Relaxed structures: Fd-3m YIr2(100) on Pm-3m Ni3Ge(100)

2 cells of YIr2(100) on 5 of Ni3Ge(100), with [010] along [012]; the film is strained by +4.9% and +4.9% in the plane and −5.1% along its normal. The learned potential PET-MAD placed the film on the substrate, for up to three pairs of terminations. DFT then relaxed up to 6 Å on each side of the interface, with the rest of the substrate held and the rest of the film rigid, and the same atoms of each slab alone.

The interface (20 Ge, 28 Ir, 60 Ni and 14 Y atoms), relaxed in r2SCAN+rVV10:
122
Lattice="3.5231 7.0462 0 -7.0462 3.5231 0 0 0 40.32" pbc="T T F"
Ge 0 0.001 7.463
Ni -1.762 1.761 7.454
Ge -3.523 3.524 7.463
Ge 0 3.524 7.463
Ni -5.285 5.284 7.454
Ni -1.762 5.284 7.454
Ni 1.761 5.284 7.454
Ge -3.523 7.047 7.463
Ge 0 7.047 7.463
Ni -1.762 8.807 7.454
Ni -3.524 1.762 9.171
Ni -0.001 1.763 9.171
Ni -5.285 3.525 9.172
Ni -1.762 3.525 9.172
Ni 1.761 3.525 9.172
Ni -3.524 5.286 9.171
Ni -0.001 5.286 9.171
Ni -1.762 7.048 9.172
Ni 1.761 7.048 9.172
Ni -3.524 8.809 9.171
Ge 0 0 10.95
Ni -1.764 1.762 10.929
Ge -3.523 3.523 10.95
Ge 0 3.523 10.95
Ni -5.287 5.285 10.929
Ni -1.764 5.285 10.929
Ni 1.76 5.285 10.929
Ge -3.523 7.046 10.95
Ge 0 7.046 10.95
Ni -1.764 8.808 10.929
Ni -3.523 1.762 12.686
Ni 0 1.762 12.686
Ni -5.285 3.523 12.686
Ni -1.762 3.523 12.686
Ni 1.762 3.523 12.686
Ni -3.523 5.285 12.686
Ni 0 5.285 12.686
Ni -1.762 7.046 12.686
Ni 1.762 7.046 12.686
Ni -3.523 8.808 12.686
Ge 0 0 14.447
Ni -1.762 1.762 14.447
Ge -3.523 3.523 14.447
Ge 0 3.523 14.447
Ni -5.285 5.285 14.447
Ni -1.762 5.285 14.447
Ni 1.762 5.285 14.447
Ge -3.523 7.046 14.447
Ge 0 7.046 14.447
Ni -1.762 8.808 14.447
Ni -3.524 1.764 16.194
Ni 0 1.762 16.227
Ni -5.29 3.523 16.195
Ni -1.756 3.523 16.195
Ni 1.758 3.526 16.211
Ni -3.521 5.282 16.194
Ni 0.002 5.285 16.211
Ni -1.761 7.047 16.217
Ni 1.766 7.043 16.211
Ni -3.526 8.807 16.212
Ni -1.777 1.774 17.929
Ni -5.268 5.272 17.929
Ge -0.002 7.038 17.948
Ge -3.521 7.055 17.949
Ge -3.523 3.523 17.976
Ge -0.006 3.561 17.998
Ni -1.779 5.24 17.959
Ni 1.761 5.285 17.98
Ni -1.743 8.854 17.959
Ge -3.517 10.532 17.998
Ni 0.001 1.762 19.583
Ni -1.761 7.047 19.595
Ni -3.5 1.842 19.695
Ni -3.545 5.204 19.695
Ni 1.702 6.998 19.667
Ni -5.225 7.094 19.666
Ni -5.34 3.532 19.788
Ni -1.706 3.515 19.786
Ni -0.05 5.31 19.776
Ni -3.474 8.783 19.773
Ir -1.491 1.487 21.511
Ir -5.554 5.56 21.514
Ir -3.263 6.751 21.523
Ir -0.26 7.342 21.525
Y -3.52 3.522 22.105
Y 1.763 5.283 22.114
Ir -0.417 3.169 23.073
Ir -6.623 3.867 23.064
Ir -1.304 5.618 23.055
Ir -2.215 8.465 23.061
Y -4.39 6.16 24.09
Y 0.875 7.923 24.09
Ir -4.854 3.112 24.93
Ir -2.191 3.941 24.931
Ir 0.43 4.877 24.937
Ir -3.952 9.223 24.939
Y -0.001 1.767 25.762
Y -1.762 7.052 25.767
Ir -3.079 2.196 26.706
Ir -3.959 4.838 26.71
Ir 1.325 6.6 26.71
Ir -4.84 7.48 26.706
Y -0.876 4.397 27.6
Y -2.638 9.681 27.6
Ir -1.307 1.332 28.511
Ir -5.746 5.737 28.51
Ir -3.068 6.617 28.511
Ir -0.461 7.498 28.51
Y -3.517 3.511 29.331
Y 1.768 5.273 29.331
Ir -6.565 3.886 30.231
Ir -1.28 5.648 30.231
Ir -0.39 2.942 30.502
Ir -2.152 8.227 30.502
Y -4.38 6.139 31.069
Y 0.905 7.901 31.069
Ir -4.706 3.13 31.977
Ir -2.353 3.93 31.966
Ir 0.578 4.891 31.977
Ir -4.114 9.214 31.966
Y 0.2 1.191 32.892
Y -1.562 6.476 32.892

The strained slab of Fd-3m YIr2(100) alone (28 Ir and 14 Y atoms), relaxed in r2SCAN+rVV10:
42
Lattice="3.5231 7.0462 0 -7.0462 3.5231 0 0 0 25.6" pbc="T T F"
Ir -1.46 1.27 7.169
Ir -5.591 5.766 7.171
Ir -3.222 6.555 7.169
Ir -0.306 7.527 7.171
Y -3.524 3.52 7.624
Y 1.76 5.282 7.624
Ir -0.462 3.138 8.673
Ir -6.588 3.901 8.667
Ir -1.303 5.662 8.667
Ir -2.224 8.423 8.673
Y -4.405 6.165 9.599
Y 0.879 7.927 9.599
Ir -4.768 3.115 10.395
Ir -2.29 3.943 10.394
Ir 0.517 4.876 10.395
Ir -4.052 9.227 10.394
Y -0.003 1.768 11.323
Y -1.765 7.053 11.323
Ir -3.081 2.195 12.254
Ir -3.962 4.838 12.258
Ir 1.323 6.599 12.258
Ir -4.843 7.48 12.254
Y -0.879 4.396 13.148
Y -2.64 9.681 13.148
Ir -1.31 1.332 14.059
Ir -5.748 5.737 14.058
Ir -3.071 6.617 14.059
Ir -0.464 7.498 14.058
Y -3.519 3.511 14.879
Y 1.765 5.273 14.879
Ir -6.567 3.886 15.779
Ir -1.283 5.647 15.779
Ir -0.393 2.942 16.05
Ir -2.154 8.227 16.05
Y -4.382 6.139 16.617
Y 0.902 7.901 16.617
Ir -4.709 3.13 17.525
Ir -2.355 3.929 17.514
Ir 0.576 4.891 17.525
Ir -4.117 9.214 17.514
Y 0.197 1.191 18.439
Y -1.564 6.476 18.439

The interface (20 Ge, 28 Ir, 60 Ni and 14 Y atoms), relaxed in r2SCAN+rVV10:
122
Lattice="3.5231 7.0462 0 -7.0462 3.5231 0 0 0 38.4" pbc="T T F"
Ge 0 0.001 6.748
Ni -1.762 1.761 6.738
Ge -3.523 3.524 6.748
Ge 0 3.524 6.748
Ni -5.285 5.284 6.738
Ni -1.762 5.284 6.738
Ni 1.761 5.284 6.738
Ge -3.523 7.047 6.748
Ge 0 7.047 6.748
Ni -1.762 8.807 6.738
Ni -3.524 1.762 8.455
Ni -0.001 1.763 8.455
Ni -5.285 3.525 8.456
Ni -1.762 3.525 8.456
Ni 1.761 3.525 8.456
Ni -3.524 5.286 8.455
Ni -0.001 5.286 8.455
Ni -1.762 7.048 8.456
Ni 1.761 7.048 8.456
Ni -3.524 8.809 8.455
Ge 0 0 10.234
Ni -1.764 1.762 10.214
Ge -3.523 3.523 10.234
Ge 0 3.523 10.234
Ni -5.287 5.285 10.214
Ni -1.764 5.285 10.214
Ni 1.76 5.285 10.214
Ge -3.523 7.046 10.234
Ge 0 7.046 10.234
Ni -1.764 8.808 10.214
Ni -3.523 1.762 11.97
Ni 0 1.762 11.97
Ni -5.285 3.523 11.97
Ni -1.762 3.523 11.97
Ni 1.762 3.523 11.97
Ni -3.523 5.285 11.97
Ni 0 5.285 11.97
Ni -1.762 7.046 11.97
Ni 1.762 7.046 11.97
Ni -3.523 8.808 11.97
Ge 0 0 13.731
Ni -1.762 1.762 13.731
Ge -3.523 3.523 13.731
Ge 0 3.523 13.731
Ni -5.285 5.285 13.731
Ni -1.762 5.285 13.731
Ni 1.762 5.285 13.731
Ge -3.523 7.046 13.731
Ge 0 7.046 13.731
Ni -1.762 8.808 13.731
Ni -3.507 1.764 15.476
Ni -0.002 1.777 15.502
Ni -5.307 3.523 15.504
Ni -1.742 3.508 15.526
Ni 1.752 3.542 15.467
Ni -3.529 5.282 15.474
Ni -0.029 5.278 15.475
Ni 1.772 7.035 15.475
Ni -1.768 7.052 15.49
Ni -3.518 8.803 15.541
Ge -3.553 3.526 17.15
Ni -1.794 5.29 17.24
Ni 1.669 5.279 17.19
Ni -5.294 5.39 17.227
Ge -0.005 7.098 17.206
Ni -1.739 1.666 17.285
Ge -7.024 3.544 17.255
Ge -3.509 6.985 17.255
Ni -1.689 8.786 17.289
Ge -0.013 3.51 17.415
Ni -3.611 8.79 18.742
Ni -1.979 3.463 18.868
Ni -5.126 3.641 18.874
Ni -0.005 5.458 18.877
Ni 0.031 1.651 19.071
Ni -1.791 7.013 19.061
Ni -5.203 7.077 19.139
Ni -3.505 5.29 19.151
Ni 1.775 6.955 19.169
Ni 0.062 8.728 19.163
Y -0.391 3.878 20.712
Y -2.254 9.183 20.727
Ir -5.307 5.298 21.068
Ir -0.015 7.049 21.081
Ir -1.063 1.001 21.255
Ir -2.764 6.229 21.267
Y -3.17 3.24 22.009
Y 2.109 4.986 22.087
Ir 0.034 2.641 23.124
Ir -6.28 3.666 23.057
Ir -0.964 5.412 23.065
Ir -1.742 7.913 23.124
Y -4.035 5.829 23.91
Y 1.229 7.618 23.913
Ir -4.394 2.787 24.718
Ir -1.854 3.605 24.72
Ir 0.892 4.538 24.743
Ir -3.61 8.882 24.727
Y 0.405 1.409 25.702
Y -1.356 6.693 25.702
Ir -2.678 1.85 26.591
Ir -3.558 4.492 26.595
Ir 1.726 6.254 26.595
Ir -4.439 7.135 26.591
Y -0.472 4.051 27.538
Y -2.233 9.336 27.538
Ir -0.955 0.956 28.409
Ir -5.288 5.383 28.406
Ir -2.716 6.241 28.409
Ir -0.004 7.145 28.406
Y -3.112 3.175 29.26
Y 2.173 4.936 29.26
Ir 0.001 2.631 30.236
Ir -6.23 3.71 30.229
Ir -0.945 5.472 30.229
Ir -1.761 7.916 30.236
Y -3.995 5.823 31.18
Y 1.29 7.585 31.18
Ir -4.317 2.776 31.686
Ir -1.923 3.57 31.694
Ir 0.968 4.537 31.686
Ir -3.684 8.855 31.694

The strained slab of Fd-3m YIr2(100) alone (28 Ir and 14 Y atoms), relaxed in r2SCAN+rVV10:
42
Lattice="3.5231 7.0462 0 -7.0462 3.5231 0 0 0 25.6" pbc="T T F"
Y -0.705 4.57 7.176
Y -2.115 8.805 7.168
Ir -2.866 6.214 8.075
Ir 0.036 7.179 8.079
Ir -1.13 0.929 8.164
Ir -5.227 5.433 8.166
Y -3.179 3.176 9.02
Y 2.112 4.94 9.019
Ir -0.132 2.853 9.607
Ir -6.224 3.504 9.603
Ir -0.978 5.383 9.805
Ir -1.854 8.017 9.803
Y -4.052 5.821 10.724
Y 1.224 7.58 10.725
Ir -4.535 2.764 11.594
Ir -1.82 3.592 11.596
Ir 0.773 4.455 11.595
Ir -3.604 8.947 11.594
Y 0.346 1.414 12.474
Y -1.415 6.699 12.474
Ir -2.737 1.855 13.363
Ir -3.617 4.498 13.366
Ir 1.667 6.26 13.366
Ir -4.498 7.14 13.363
Y -0.531 4.057 14.31
Y -2.293 9.341 14.31
Ir -1.014 0.962 15.181
Ir -5.348 5.389 15.178
Ir -2.775 6.246 15.181
Ir -0.063 7.15 15.178
Y -3.171 3.18 16.031
Y 2.114 4.942 16.031
Ir -0.058 2.637 17.007
Ir -6.289 3.716 17.001
Ir -1.004 5.477 17.001
Ir -1.82 7.922 17.007
Y -4.054 5.828 17.952
Y 1.231 7.59 17.952
Ir -4.376 2.781 18.458
Ir -1.982 3.575 18.466
Ir 0.908 4.543 18.458
Ir -3.743 8.86 18.466

The interface (20 Ge, 28 Ir, 60 Ni and 14 Y atoms), relaxed in r2SCAN+rVV10:
122
Lattice="3.5231 7.0462 0 -7.0462 3.5231 0 0 0 38.4" pbc="T T F"
Ge 0 0.001 6.596
Ni -1.762 1.761 6.586
Ge -3.523 3.524 6.596
Ge 0 3.524 6.596
Ni -5.285 5.284 6.586
Ni -1.762 5.284 6.586
Ni 1.761 5.284 6.586
Ge -3.523 7.047 6.596
Ge 0 7.047 6.596
Ni -1.762 8.807 6.586
Ni -3.524 1.762 8.303
Ni -0.001 1.763 8.303
Ni -5.285 3.525 8.304
Ni -1.762 3.525 8.304
Ni 1.761 3.525 8.304
Ni -3.524 5.286 8.303
Ni -0.001 5.286 8.303
Ni -1.762 7.048 8.304
Ni 1.761 7.048 8.304
Ni -3.524 8.809 8.303
Ge 0 0 10.082
Ni -1.764 1.762 10.062
Ge -3.523 3.523 10.082
Ge 0 3.523 10.082
Ni -5.287 5.285 10.062
Ni -1.764 5.285 10.062
Ni 1.76 5.285 10.062
Ge -3.523 7.046 10.082
Ge 0 7.046 10.082
Ni -1.764 8.808 10.062
Ni -3.523 1.762 11.818
Ni 0 1.762 11.818
Ni -5.285 3.523 11.818
Ni -1.762 3.523 11.818
Ni 1.762 3.523 11.818
Ni -3.523 5.285 11.818
Ni 0 5.285 11.818
Ni -1.762 7.046 11.818
Ni 1.762 7.046 11.818
Ni -3.523 8.808 11.818
Ge 0 0 13.579
Ni -1.762 1.762 13.579
Ge -3.523 3.523 13.579
Ge 0 3.523 13.579
Ni -5.285 5.285 13.579
Ni -1.762 5.285 13.579
Ni 1.762 5.285 13.579
Ge -3.523 7.046 13.579
Ge 0 7.046 13.579
Ni -1.762 8.808 13.579
Ni 0.017 1.764 15.328
Ni -5.275 3.515 15.327
Ni -1.774 3.51 15.345
Ni -3.525 5.291 15.328
Ni -0.005 5.285 15.323
Ni -1.763 7.061 15.335
Ni 1.758 7.059 15.315
Ni -3.54 8.809 15.33
Ni -3.517 1.761 15.394
Ni -5.277 7.05 15.374
Ge -0.038 3.532 17.048
Ge -0.006 0.013 17.086
Ni -1.69 1.704 17.12
Ge -3.524 3.552 17.113
Ni -5.26 5.227 17.091
Ni -1.771 5.317 17.074
Ni 1.74 5.363 17.073
Ge -3.477 7.02 17.148
Ge 0 7.01 17.106
Ni -1.828 8.832 17.082
Ni 1.712 3.527 18.598
Ni -0.002 8.77 18.627
Ni -1.71 3.555 18.739
Ni -3.541 8.856 18.785
Ni -5.305 3.657 18.945
Ni -0.038 5.45 18.946
Ni -1.79 6.994 18.938
Ni 0.016 1.693 18.975
Ni -3.484 5.207 18.991
Ni 1.808 6.992 19.034
Ir 0.153 3.576 20.449
Ir -1.61 8.84 20.459
Y -2.18 1.927 20.892
Y -3.944 7.174 20.867
Ir -1.855 5.042 20.992
Ir -3.598 10.271 21.038
Ir -4.247 4.052 21.336
Ir 1.043 5.818 21.334
Y 0.747 2.144 22.537
Y -1.009 7.434 22.567
Ir -2.473 3.209 23.325
Ir -3.274 5.689 23.277
Ir 2.009 7.456 23.27
Ir -4.212 8.493 23.3
Y -5.408 3.245 24.111
Y -0.112 4.987 24.101
Ir -5.012 6.567 25.045
Ir -0.699 2.134 25.095
Ir -2.467 7.423 25.101
Ir 0.277 8.334 25.056
Y -2.839 4.379 25.929
Y 2.446 6.141 25.929
Ir 0.243 3.94 26.821
Ir -5.922 4.821 26.818
Ir -0.637 6.582 26.818
Ir -1.518 9.225 26.821
Y -2.03 1.712 27.72
Y -3.791 6.996 27.72
Ir -4.185 3.928 28.653
Ir -1.478 4.826 28.685
Ir 1.099 5.69 28.653
Ir -3.24 10.11 28.685
Y 0.533 2.563 29.48
Y -1.228 7.848 29.48
Ir -2.427 2.97 30.334
Ir -3.351 5.749 30.339
Ir 1.933 7.51 30.339
Ir -4.188 8.254 30.334
Y -5.519 3.484 31.285
Y -0.234 5.246 31.285
Ir -5.306 6.484 31.83
Ir -0.021 8.246 31.83

The strained slab of Fd-3m YIr2(100) alone (28 Ir and 14 Y atoms), relaxed in r2SCAN+rVV10:
42
Lattice="3.5231 7.0462 0 -7.0462 3.5231 0 0 0 25.6" pbc="T T F"
Ir 0.331 3.698 6.924
Ir -1.431 8.983 6.924
Y -1.997 1.82 7.422
Y -3.759 7.104 7.422
Ir -4.241 3.903 8.432
Ir -1.434 4.831 8.438
Ir 1.044 5.665 8.432
Ir -3.196 10.116 8.439
Y 0.707 2.506 9.268
Y -1.054 7.79 9.268
Ir -3.329 5.815 9.992
Ir 1.955 7.577 9.992
Ir -2.416 3.062 10.074
Ir -4.177 8.346 10.074
Y -5.474 3.44 11.037
Y -0.189 5.201 11.037
Ir -5.009 6.602 11.949
Ir 0.276 8.364 11.949
Ir -0.718 2.163 11.971
Ir -2.479 7.448 11.971
Y -2.856 4.398 12.793
Y 2.429 6.159 12.793
Ir 0.227 3.959 13.685
Ir -5.939 4.839 13.682
Ir -0.654 6.601 13.682
Ir -1.535 9.243 13.685
Y -2.047 1.73 14.584
Y -3.808 7.015 14.584
Ir -4.202 3.947 15.517
Ir -1.495 4.844 15.549
Ir 1.083 5.708 15.517
Ir -3.257 10.129 15.549
Y 0.516 2.582 16.344
Y -1.245 7.867 16.344
Ir -2.443 2.988 17.198
Ir -3.368 5.767 17.203
Ir 1.917 7.529 17.203
Ir -4.205 8.273 17.198
Y -5.535 3.503 18.149
Y -0.251 5.264 18.149
Ir -5.323 6.503 18.695
Ir -0.038 8.264 18.695
